Relaxed surfaces of TiHfC2 (R-3m)

Miller indices refer to the conventional cell with roughly a = 3.2 Å, c = 15.5 Å. A slab's termination, or an adsorbate's site, needn't be the most stable one. Unless it was free, the lattice is the bulk crystal's, which may come from another functional.

A (10-14) slab (14 C, 7 Hf and 7 Ti atoms), relaxed in r2SCAN:
28
Lattice="3.1819 0 0 0 6.3434 0 0 0 28.549" pbc="T T F"
C 0 3.226 7.509
Hf 1.591 1.571 7.565
C 0 6.282 7.552
Ti 1.591 4.772 7.673
C 1.591 4.81 9.748
Ti 0 0.012 9.804
C 1.591 1.536 9.783
Hf 0 3.161 9.801
C 0 0.062 11.982
Ti 1.591 1.596 12.035
Hf 1.591 4.767 12.038
C 0 3.133 12.058
C 1.591 1.655 14.233
Hf 0 0.02 14.274
Ti 0 3.192 14.274
C 1.591 4.729 14.316
Hf 1.591 1.617 16.511
C 0 3.252 16.491
Ti 1.591 4.788 16.514
C 0 6.322 16.567
Ti 0 0.029 18.745
Hf 0 3.223 18.748
C 1.591 1.574 18.801
C 1.591 4.848 18.766
Ti 1.591 1.612 20.876
C 0 0.102 20.997
C 0 3.158 21.04
Hf 1.591 4.814 20.984

A (10-14) slab (8 C, 4 Hf and 4 Ti atoms), relaxed in RPBE:
16
Lattice="3.2074 0 0 0 6.3926 0 0 0 21.8662" pbc="T T F"
C 0 3.252 7.493
C 0 6.329 7.54
Hf 1.604 1.582 7.574
Ti 1.604 4.809 7.678
Ti 0 0.011 9.826
C 1.604 1.545 9.819
Hf 0 3.188 9.812
C 1.604 4.85 9.776
C 0 0.064 12.047
Ti 1.604 1.598 12.04
C 0 3.152 12.09
Hf 1.604 4.814 12.054
Ti 0 3.192 14.188
Hf 0 0.027 14.292
C 1.604 1.673 14.326
C 1.604 4.75 14.373

A (10-14) slab with N added as an adsorbate (16 C, 8 Hf, 1 N and 8 Ti atoms), relaxed in RPBE with the first 16 atoms held:
33
Lattice="-6.4148 0 0 -3.2074 -6.3926 0 0 0 21.8662" pbc="T T F"
C -6.415 -3.141 6.243
C -3.207 -3.141 6.243
Hf -8.018 -4.811 6.324
Hf -4.811 -4.811 6.324
C -6.415 -0.064 6.29
C -3.207 -0.064 6.29
Ti -4.811 -1.583 6.428
Ti -1.604 -1.583 6.428
C -4.811 -1.543 8.526
C -1.604 -1.543 8.526
Ti -6.415 -6.382 8.576
Ti -3.207 -6.382 8.576
C -8.018 -4.848 8.569
C -4.811 -4.848 8.569
Hf -6.415 -3.204 8.562
Hf -3.207 -3.204 8.562
C -6.418 -6.328 10.796
C -3.204 -6.328 10.796
Ti -8.018 -4.808 10.776
Ti -4.811 -4.818 10.768
C -6.419 -3.238 10.845
C -3.203 -3.238 10.845
Hf -4.811 -1.57 10.792
Hf -1.604 -1.582 10.818
Ti -6.329 -3.246 12.909
Ti -3.294 -3.246 12.909
C -4.811 -4.668 12.995
Hf -9.58 -6.316 13.064
Hf -6.457 -6.316 13.064
C -8.018 -4.714 13.13
C -4.811 -1.649 13.1
C -1.604 -1.665 13.161
N -1.604 -1.025 14.277

A (10-14) slab with N added as an adsorbate (16 C, 8 Hf, 1 N and 8 Ti atoms), relaxed in RPBE with the first 16 atoms held:
33
Lattice="-6.4148 0 0 -3.2074 -6.3926 0 0 0 21.8662" pbc="T T F"
C -6.415 -3.141 6.243
C -3.207 -3.141 6.243
Hf -8.018 -4.811 6.324
Hf -4.811 -4.811 6.324
C -6.415 -0.064 6.29
C -3.207 -0.064 6.29
Ti -4.811 -1.583 6.428
Ti -1.604 -1.583 6.428
C -4.811 -1.543 8.526
C -1.604 -1.543 8.526
Ti -6.415 -6.382 8.576
Ti -3.207 -6.382 8.576
C -8.018 -4.848 8.569
C -4.811 -4.848 8.569
Hf -6.415 -3.204 8.562
Hf -3.207 -3.204 8.562
C -6.416 -6.326 10.793
C -3.205 -6.328 10.806
Ti -8.025 -4.807 10.759
Ti -4.815 -4.795 10.771
C -6.414 -3.244 10.846
C -3.208 -3.246 10.844
Hf -4.804 -1.584 10.811
Hf -1.613 -1.578 10.799
Ti -6.499 -3.254 12.911
Hf -3.242 -6.308 13.025
Ti -3.132 -3.249 12.954
Hf -6.367 -6.316 13.051
C -8.011 -4.707 13.061
C -4.785 -4.746 13.089
C -1.514 -1.658 13.094
C -4.824 -1.677 13.169
N -4.131 -1.619 14.248
